Relaxed structures from a DFT study of the reaction N-H* + SiMe3(NC4H8) → N-SiMe3* + pyrrolidine (first ligand exchange) on β-Si3N4(0001) with 6.0 NH2 and 6.0 NH per nm²

They can include metastable forms and reference structures, such as a clean host or a free molecule. Learned potentials proposed many of the starting structures, and made any amorphous part.

A slab (C3H53N69Si46), relaxed in r2SCAN+rVV10 with the first 60 atoms held:
171
Lattice="13.1581 0 0 -6.5791 11.3953 0 0 0 27.5" pbc="T T F"
H 10.907 0.976 6
H 6.859 1.361 6
H 1.971 1.461 6
H 4.328 4.775 6
H 0.28 5.159 6
H 8.55 5.26 6
H -2.251 8.573 6
H 6.859 8.958 6
H 1.971 9.058 6
H 4.546 1.866 6.36
H -0.657 2.727 6.36
H 9.269 3.005 6.359
H -2.033 5.664 6.36
H 5.922 6.525 6.36
H 2.689 6.803 6.359
H 4.546 9.463 6.36
H -0.657 10.323 6.36
H -3.89 10.602 6.359
N 8.772 0 7.197
Si 10.487 0.212 7.197
Si 7.731 1.379 7.197
Si 1.52 2.207 7.197
N -0.203 2.392 7.197
N 4.609 2.426 7.197
N 8.752 2.779 7.197
N 2.193 3.798 7.197
Si 3.908 4.011 7.197
Si 1.152 5.177 7.197
Si 8.099 6.006 7.197
N -1.97 6.225 7.197
N 6.376 6.191 7.197
N 2.173 6.577 7.197
N -4.386 7.597 7.197
Si -2.672 7.809 7.197
Si 7.731 8.975 7.197
Si 1.52 9.804 7.197
N -0.203 9.989 7.197
N 4.609 10.023 7.197
N -4.406 10.375 7.197
N 4.386 0 8.649
N 10.985 1.02 8.649
N 1.97 1.372 8.649
N 6.783 1.406 8.649
Si 5.059 1.591 8.649
Si -1.152 2.42 8.649
Si 9.251 3.586 8.649
N -2.193 3.799 8.649
N 4.406 4.818 8.649
N 0.203 5.205 8.649
N 8.549 5.171 8.649
Si -1.52 5.389 8.649
Si 5.427 6.218 8.649
Si 2.672 7.384 8.649
N 4.386 7.597 8.649
N -2.173 8.617 8.649
N 1.97 8.969 8.649
N 6.782 9.003 8.649
Si 5.059 9.188 8.649
Si -1.152 10.017 8.649
Si -3.908 11.183 8.649
Si 10.493 0.2 10.102
Si 7.738 1.389 10.103
Si 1.506 2.208 10.101
N -0.218 2.393 10.093
N 4.618 2.413 10.095
N 8.76 2.791 10.094
N 2.193 3.799 10.133
Si 3.915 3.998 10.101
Si 1.159 5.189 10.101
Si 8.086 6.006 10.102
N -1.962 6.212 10.094
N 6.361 6.191 10.094
N 2.182 6.591 10.093
N -4.386 7.597 10.132
Si -2.665 7.798 10.102
Si 7.737 8.987 10.102
Si 1.505 9.801 10.108
N -0.219 9.989 10.094
N 4.615 10.009 10.095
N -4.4 10.389 10.093
N 2.193 11.393 10.135
N 4.383 0.001 11.644
N 10.993 1.001 11.554
N 1.952 1.375 11.554
N 6.796 1.421 11.558
Si 5.077 1.585 11.555
Si -1.163 2.409 11.553
Si 9.246 3.601 11.556
N -2.193 3.799 11.647
N 4.415 4.798 11.556
N 0.217 5.224 11.556
N 8.53 5.174 11.556
Si -1.505 5.387 11.557
Si 5.418 6.206 11.555
Si 2.67 7.401 11.551
N 4.388 7.597 11.648
N -2.167 8.6 11.555
N 1.942 8.969 11.57
N 6.793 9.019 11.557
Si 5.073 9.186 11.557
Si -1.164 10.008 11.555
Si -3.913 11.198 11.554
N -0.149 2.436 12.928
N 4.566 2.447 12.94
N 8.755 2.725 12.938
N 6.422 6.22 12.938
N -2.019 6.252 12.937
N 2.205 6.498 12.933
N -0.163 10.042 12.936
N 4.552 10.049 12.94
N -4.405 10.321 12.937
Si 10.476 0.234 13.022
Si 7.723 1.365 13.024
Si 1.541 2.206 13.018
Si 3.905 4.018 13.018
Si 1.148 5.151 13.016
Si 8.117 6.006 13.02
Si -2.684 7.826 13.017
Si 7.723 8.96 13.019
Si 1.528 9.813 13.042
N 8.773 0.003 13.2
N 2.2 3.794 13.186
N 8.77 7.597 13.183
H 4.151 1.814 13.622
H 9.517 2.675 13.615
H -0.488 3.116 13.607
H -2.435 5.62 13.62
H 2.998 6.384 13.569
H 6.083 6.898 13.619
H 4.147 9.414 13.625
H -3.644 10.271 13.615
H -0.51 10.718 13.615
H 1.881 7.899 14.143
N 10.944 1.163 14.396
N 6.723 1.301 14.434
N 2.096 1.371 14.424
N 4.342 4.93 14.419
N 0.146 5.096 14.42
N 8.678 5.175 14.426
N -2.245 8.737 14.414
N 1.991 8.884 14.412
N 6.717 8.897 14.427
H 11.924 1.39 14.481
H -1.267 8.954 14.54
H 1.79 0.417 14.551
H 6.059 2.05 14.57
H 8.375 4.221 14.558
H 5.32 5.137 14.56
H -0.52 5.844 14.553
H 6.063 9.657 14.55
H 10.558 0.855 15.275
H 7.221 1.088 15.287
H 2.031 1.9 15.283
H 3.891 4.644 15.277
H 0.629 4.868 15.278
H 8.618 5.707 15.283
H -2.667 8.429 15.279
H 7.219 8.702 15.283
Si 1.954 9.033 16.127
H 3.637 7.235 16.417
H -0.257 10.169 16.368
H 4.032 10.389 16.362
H 9.165 0.018 16.476
H 2 6.584 16.485
H -0.405 8.432 16.644
C 2.629 7.422 16.799
C 0.232 9.302 16.822
C 3.012 10.445 16.75
H 3.066 10.413 17.842
H 2.668 7.419 17.891
H 0.268 9.469 17.902

A slab (C3H53N69Si46), relaxed in r2SCAN+rVV10 with the first 60 atoms held:
171
Lattice="13.1581 0 0 -6.5791 11.3953 0 0 0 27.5" pbc="T T F"
H 10.907 0.976 6
H 6.859 1.361 6
H 1.971 1.461 6
H 4.328 4.775 6
H 0.28 5.159 6
H 8.55 5.26 6
H -2.251 8.573 6
H 6.859 8.958 6
H 1.971 9.058 6
H 4.546 1.866 6.36
H -0.657 2.727 6.36
H 9.269 3.005 6.359
H -2.033 5.664 6.36
H 5.922 6.525 6.36
H 2.689 6.803 6.359
H 4.546 9.463 6.36
H -0.657 10.323 6.36
H -3.89 10.602 6.359
N 8.772 0 7.197
Si 10.487 0.212 7.197
Si 7.731 1.379 7.197
Si 1.52 2.207 7.197
N -0.203 2.392 7.197
N 4.609 2.426 7.197
N 8.752 2.779 7.197
N 2.193 3.798 7.197
Si 3.908 4.011 7.197
Si 1.152 5.177 7.197
Si 8.099 6.006 7.197
N -1.97 6.225 7.197
N 6.376 6.191 7.197
N 2.173 6.577 7.197
N -4.386 7.597 7.197
Si -2.672 7.809 7.197
Si 7.731 8.975 7.197
Si 1.52 9.804 7.197
N -0.203 9.989 7.197
N 4.609 10.023 7.197
N -4.406 10.375 7.197
N 4.386 0 8.649
N 10.985 1.02 8.649
N 1.97 1.372 8.649
N 6.783 1.406 8.649
Si 5.059 1.591 8.649
Si -1.152 2.42 8.649
Si 9.251 3.586 8.649
N -2.193 3.799 8.649
N 4.406 4.818 8.649
N 0.203 5.205 8.649
N 8.549 5.171 8.649
Si -1.52 5.389 8.649
Si 5.427 6.218 8.649
Si 2.672 7.384 8.649
N 4.386 7.597 8.649
N -2.173 8.617 8.649
N 1.97 8.969 8.649
N 6.782 9.003 8.649
Si 5.059 9.188 8.649
Si -1.152 10.017 8.649
Si -3.908 11.183 8.649
Si 10.492 0.2 10.103
Si 7.738 1.389 10.102
Si 1.505 2.207 10.102
N -0.22 2.39 10.095
N 4.617 2.414 10.093
N 8.761 2.79 10.093
N 2.193 3.798 10.132
Si 3.914 3.999 10.101
Si 1.159 5.189 10.101
Si 8.086 6.006 10.102
N -1.962 6.211 10.094
N 6.361 6.191 10.094
N 2.181 6.592 10.094
N -4.385 7.597 10.132
Si -2.664 7.798 10.103
Si 7.738 8.987 10.101
Si 1.505 9.801 10.108
N -0.219 9.988 10.094
N 4.617 10.009 10.096
N -4.399 10.388 10.093
N 2.193 11.392 10.136
N 4.384 0.002 11.641
N 10.988 0.999 11.56
N 1.949 1.374 11.556
N 6.796 1.423 11.554
Si 5.076 1.586 11.552
Si -1.165 2.405 11.557
Si 9.247 3.6 11.554
N -2.193 3.796 11.647
N 4.412 4.801 11.555
N 0.215 5.218 11.554
N 8.532 5.173 11.555
Si -1.505 5.383 11.554
Si 5.418 6.206 11.556
Si 2.669 7.401 11.554
N -2.164 8.599 11.557
N 1.942 8.97 11.571
N 6.796 9.018 11.557
Si 5.077 9.185 11.557
Si -1.164 10.009 11.555
Si -3.911 11.198 11.553
N 4.387 7.598 11.652
N -0.158 2.418 12.938
N 4.554 2.449 12.931
N 8.756 2.723 12.934
N -2.017 6.248 12.936
N 6.425 6.219 12.937
N 2.197 6.496 12.932
N -0.163 10.04 12.935
N 4.556 10.05 12.94
N -4.398 10.32 12.936
Si 10.47 0.23 13.027
Si 7.718 1.367 13.023
Si 1.535 2.201 13.021
Si 3.895 4.019 13.014
Si 1.141 5.148 13.016
Si 8.121 6.006 13.019
Si -2.676 7.822 13.02
Si 7.732 8.958 13.016
Si 1.527 9.812 13.044
N 8.767 0.003 13.205
N 2.192 3.791 13.184
N -4.38 7.595 13.182
H 4.142 1.815 13.615
H 9.51 2.683 13.619
H -0.5 3.091 13.623
H -2.431 5.615 13.62
H 2.985 6.389 13.574
H 6.091 6.904 13.615
H 4.168 9.411 13.629
H -3.642 10.278 13.618
H -0.513 10.712 13.617
H 1.842 7.899 14.17
N 10.915 1.135 14.428
N 6.698 1.328 14.411
N 2.096 1.371 14.428
N 4.335 4.929 14.42
N 0.138 5.091 14.42
N 8.678 5.173 14.426
N -2.227 8.719 14.428
N 1.976 8.886 14.417
N 6.73 8.888 14.42
H 6.035 2.08 14.521
H 5.316 5.137 14.544
H -0.523 5.846 14.542
H 1.786 0.42 14.565
H 11.892 1.34 14.578
H 8.364 4.223 14.563
H -1.244 8.921 14.554
H 6.069 9.638 14.559
H 10.452 0.861 15.282
H 7.148 1.09 15.281
H 2.034 1.907 15.283
H 3.919 4.593 15.278
H 0.639 4.907 15.279
H 8.623 5.709 15.281
H -2.65 8.393 15.286
H 7.218 8.67 15.278
Si 2.227 9.072 16.109
H 4.492 10.12 16.137
H 4.606 8.361 16.165
H 8.436 0.101 16.488
H 2.08 6.641 16.512
H 0.314 10.624 16.532
C 4.042 9.214 16.553
H 0.498 7.392 16.734
C 1.367 10.576 16.818
C 1.568 7.518 16.921
H 4.178 9.247 17.638
H 1.421 10.559 17.91
H 1.728 7.523 18.001

A slab (C3H53N69Si46), relaxed in r2SCAN+rVV10 with the first 60 atoms held:
171
Lattice="13.1581 0 0 -6.5791 11.3953 0 0 0 27.5" pbc="T T F"
H 10.907 0.976 6
H 6.859 1.361 6
H 1.971 1.461 6
H 4.328 4.775 6
H 0.28 5.159 6
H 8.55 5.26 6
H -2.251 8.573 6
H 6.859 8.958 6
H 1.971 9.058 6
H 4.546 1.866 6.36
H -0.657 2.727 6.36
H 9.268 3.005 6.359
H -2.033 5.664 6.36
H 5.922 6.525 6.36
H 2.69 6.803 6.359
H 4.546 9.463 6.36
H -0.657 10.323 6.36
H -3.89 10.602 6.359
N 8.772 0 7.197
Si 10.487 0.212 7.197
Si 7.731 1.378 7.197
Si 1.52 2.207 7.197
N -0.203 2.392 7.197
N 4.609 2.426 7.197
N 8.752 2.779 7.197
N 2.193 3.798 7.197
Si 3.908 4.011 7.197
Si 1.152 5.177 7.197
Si 8.099 6.006 7.197
N -1.97 6.225 7.197
N 6.376 6.19 7.197
N 2.173 6.577 7.197
N -4.386 7.597 7.197
Si -2.672 7.809 7.197
Si 7.731 8.975 7.197
Si 1.52 9.804 7.197
N -0.203 9.989 7.197
N 4.609 10.023 7.197
N -4.406 10.375 7.197
N 4.386 0 8.649
N 10.985 1.02 8.649
N 1.97 1.372 8.649
N 6.782 1.406 8.649
Si 5.059 1.591 8.649
Si -1.152 2.42 8.649
Si 9.251 3.586 8.649
N -2.193 3.798 8.649
N 4.406 4.818 8.649
N 0.203 5.205 8.649
N 8.549 5.171 8.649
Si -1.52 5.39 8.649
Si 5.427 6.218 8.649
Si 2.672 7.384 8.649
N 4.386 7.597 8.649
N -2.173 8.617 8.649
N 1.97 8.969 8.649
N 6.782 9.003 8.649
Si 5.059 9.188 8.649
Si -1.152 10.017 8.649
Si -3.908 11.183 8.649
Si 10.492 0.2 10.103
Si 7.738 1.389 10.102
Si 1.505 2.207 10.102
N -0.22 2.39 10.096
N 4.617 2.414 10.093
N 8.761 2.79 10.093
N 2.193 3.799 10.132
Si 3.914 3.998 10.101
Si 1.159 5.189 10.101
Si 8.086 6.007 10.102
N -1.963 6.211 10.095
N 6.36 6.191 10.095
N 2.181 6.591 10.095
N -4.386 7.597 10.132
Si -2.664 7.798 10.103
Si 7.738 8.987 10.101
Si 1.505 9.801 10.109
N -0.219 9.988 10.094
N 4.617 10.009 10.096
N -4.399 10.388 10.093
N 2.192 11.393 10.136
N 4.384 0.002 11.641
N 10.988 0.999 11.56
N 1.949 1.374 11.556
N 6.795 1.424 11.555
Si 5.076 1.586 11.553
Si -1.165 2.405 11.558
Si 9.247 3.6 11.554
N -2.193 3.796 11.647
N 4.411 4.801 11.556
N 0.215 5.218 11.555
N 8.532 5.174 11.555
Si -1.506 5.383 11.555
Si 5.418 6.206 11.556
Si 2.668 7.402 11.555
N -2.165 8.599 11.557
N 1.942 8.971 11.572
N 6.796 9.018 11.557
Si 5.076 9.185 11.558
Si -1.164 10.009 11.555
Si -3.912 11.199 11.554
N 4.387 7.598 11.652
N -0.158 2.418 12.938
N 4.554 2.449 12.931
N 8.755 2.723 12.934
N -2.016 6.248 12.936
N 6.425 6.219 12.937
N 2.197 6.496 12.932
N -0.164 10.04 12.935
N 4.556 10.051 12.941
N -4.398 10.32 12.936
Si 10.47 0.23 13.027
Si 7.718 1.368 13.023
Si 1.535 2.202 13.021
Si 3.894 4.02 13.014
Si 1.141 5.148 13.016
Si 8.12 6.006 13.019
Si -2.676 7.822 13.02
Si 7.732 8.958 13.016
Si 1.526 9.812 13.045
N 8.767 0.003 13.206
N 2.192 3.791 13.184
N -4.38 7.595 13.182
H 4.142 1.814 13.614
H 9.509 2.686 13.619
H -0.501 3.09 13.624
H -2.429 5.616 13.621
H 2.983 6.393 13.577
H 6.09 6.902 13.616
H 4.172 9.411 13.632
H -3.642 10.278 13.618
H -0.514 10.711 13.617
H 1.832 7.902 14.18
N 10.916 1.135 14.429
N 6.697 1.328 14.411
N 2.095 1.37 14.428
N 4.335 4.928 14.422
N 0.139 5.092 14.422
N 8.678 5.173 14.427
N -2.228 8.72 14.428
N 1.972 8.888 14.421
N 6.731 8.888 14.421
H 6.033 2.08 14.521
H 5.317 5.134 14.544
H -0.52 5.847 14.546
H 1.786 0.418 14.563
H 11.893 1.339 14.579
H 8.361 4.224 14.565
H -1.245 8.918 14.558
H 6.073 9.641 14.563
H 10.452 0.861 15.282
H 7.146 1.089 15.282
H 2.031 1.904 15.284
H 3.921 4.588 15.278
H 0.64 4.903 15.279
H 8.623 5.71 15.281
H -2.655 8.396 15.285
H 7.219 8.666 15.278
Si 2.226 9.082 16.112
H 4.492 10.127 16.137
H 4.604 8.367 16.166
H 8.44 0.114 16.484
H 2.067 6.653 16.537
H 0.317 10.64 16.534
C 4.042 9.221 16.553
H 0.489 7.416 16.747
C 1.371 10.591 16.818
C 1.559 7.537 16.934
H 4.178 9.255 17.638
H 1.428 10.576 17.909
H 1.716 7.553 18.015

A slab (C3H53N69Si46), relaxed in r2SCAN+rVV10 with the first 60 atoms held:
171
Lattice="13.1581 0 0 -6.5791 11.3953 0 0 0 27.5" pbc="T T F"
H 10.907 0.976 6
H 6.859 1.361 6
H 1.971 1.461 6
H 4.328 4.775 6
H 0.28 5.159 6
H 8.55 5.26 6
H -2.251 8.573 6
H 6.859 8.958 6
H 1.971 9.058 6
H 4.546 1.866 6.36
H -0.657 2.727 6.36
H 9.269 3.005 6.359
H -2.033 5.664 6.36
H 5.922 6.525 6.36
H 2.689 6.803 6.359
H 4.546 9.463 6.36
H -0.657 10.323 6.36
H -3.89 10.602 6.359
N 8.772 0 7.197
Si 10.487 0.212 7.197
Si 7.731 1.379 7.197
Si 1.52 2.207 7.197
N -0.203 2.392 7.197
N 4.609 2.426 7.197
N 8.752 2.779 7.197
N 2.193 3.798 7.197
Si 3.908 4.011 7.197
Si 1.152 5.177 7.197
Si 8.099 6.006 7.197
N -1.97 6.225 7.197
N 6.376 6.191 7.197
N 2.173 6.577 7.197
N -4.386 7.597 7.197
Si -2.672 7.809 7.197
Si 7.731 8.975 7.197
Si 1.52 9.804 7.197
N -0.203 9.989 7.197
N 4.609 10.023 7.197
N -4.406 10.375 7.197
N 4.386 0 8.649
N 10.985 1.02 8.649
N 1.97 1.372 8.649
N 6.783 1.406 8.649
Si 5.059 1.591 8.649
Si -1.152 2.42 8.649
Si 9.251 3.586 8.649
N -2.193 3.799 8.649
N 4.406 4.818 8.649
N 0.203 5.205 8.649
N 8.549 5.171 8.649
Si -1.52 5.389 8.649
Si 5.427 6.218 8.649
Si 2.672 7.384 8.649
N 4.386 7.597 8.649
N -2.173 8.617 8.649
N 1.97 8.969 8.649
N 6.782 9.003 8.649
Si 5.059 9.188 8.649
Si -1.152 10.017 8.649
Si -3.908 11.183 8.649
Si 10.493 0.2 10.102
Si 7.738 1.389 10.103
Si 1.506 2.208 10.101
N -0.218 2.392 10.093
N 4.618 2.413 10.095
N 8.761 2.791 10.094
N 2.193 3.799 10.133
Si 3.915 3.998 10.102
Si 1.159 5.189 10.101
Si 8.086 6.006 10.102
N -1.962 6.212 10.094
N 6.361 6.191 10.094
N 2.181 6.591 10.093
N -4.386 7.597 10.132
Si -2.665 7.798 10.102
Si 7.737 8.987 10.102
Si 1.505 9.801 10.108
N -0.219 9.988 10.094
N 4.616 10.009 10.095
N -4.4 10.389 10.094
N 2.193 11.393 10.136
N 4.383 0.001 11.643
N 10.993 1.001 11.554
N 1.952 1.375 11.554
N 6.796 1.42 11.558
Si 5.077 1.585 11.555
Si -1.163 2.409 11.553
Si 9.246 3.601 11.556
N -2.193 3.799 11.647
N 4.415 4.798 11.556
N 0.217 5.223 11.557
N 8.531 5.174 11.556
Si -1.505 5.386 11.556
Si 5.418 6.205 11.555
Si 2.67 7.401 11.551
N 4.388 7.597 11.648
N -2.167 8.6 11.555
N 1.943 8.969 11.57
N 6.793 9.018 11.557
Si 5.074 9.185 11.557
Si -1.165 10.009 11.555
Si -3.913 11.198 11.554
N -0.149 2.433 12.929
N 4.567 2.447 12.939
N 8.754 2.725 12.938
N 6.422 6.219 12.937
N -2.02 6.252 12.937
N 2.205 6.497 12.932
N -0.163 10.041 12.935
N 4.554 10.05 12.94
N -4.406 10.322 12.937
Si 10.476 0.234 13.022
Si 7.722 1.365 13.024
Si 1.541 2.206 13.018
Si 3.905 4.018 13.019
Si 1.148 5.15 13.016
Si 8.117 6.007 13.02
Si -2.684 7.826 13.017
Si 7.723 8.96 13.019
Si 1.528 9.813 13.042
N 8.773 0.003 13.199
N 2.2 3.794 13.186
N 8.77 7.597 13.182
H 4.155 1.814 13.624
H 9.515 2.675 13.615
H -0.489 3.112 13.609
H -2.438 5.62 13.619
H 2.999 6.385 13.568
H 6.082 6.896 13.62
H 4.152 9.415 13.627
H -3.648 10.275 13.617
H -0.512 10.712 13.618
H 1.876 7.899 14.139
N 10.94 1.163 14.398
N 6.724 1.299 14.434
N 2.096 1.372 14.426
N 4.343 4.931 14.419
N 0.146 5.097 14.421
N 8.678 5.176 14.426
N -2.243 8.735 14.415
N 1.988 8.884 14.411
N 6.719 8.894 14.428
H 11.92 1.386 14.491
H -0.525 5.841 14.55
H -1.264 8.945 14.542
H 1.785 0.421 14.562
H 6.065 2.05 14.577
H 8.376 4.222 14.561
H 5.321 5.137 14.561
H 6.07 9.656 14.562
H 10.544 0.86 15.274
H 7.222 1.075 15.285
H 2.041 1.907 15.281
H 3.888 4.655 15.277
H 0.628 4.876 15.28
H 8.625 5.709 15.283
H -2.666 8.426 15.279
H 7.221 8.685 15.281
Si 1.959 9.014 16.127
H 9.075 0.026 16.44
H 2.142 6.568 16.417
H 3.739 7.309 16.406
H -0.296 10.051 16.438
H 3.978 10.446 16.406
H -0.373 8.297 16.62
C 2.716 7.429 16.773
C 0.231 9.181 16.84
C 2.943 10.475 16.755
H 2.957 10.469 17.848
H 2.733 7.393 17.864
H 0.269 9.291 17.928

A molecule (C4H9N), relaxed in r2SCAN+rVV10:
14
C4H9N
H -0.882 0.275 -1.949
C 0.526 0.575 0.901
C 0.483 -0.911 0.546
C -0.776 -0.998 -0.32
N -0.927 0.334 -0.943
C 0.118 1.227 -0.415
H -0.216 0.797 1.673
H 1.5 0.913 1.255
H 1.368 -1.174 -0.039
H 0.447 -1.567 1.416
H -0.713 -1.788 -1.072
H -1.65 -1.213 0.304
H -0.27 2.24 -0.279
H 0.991 1.29 -1.08
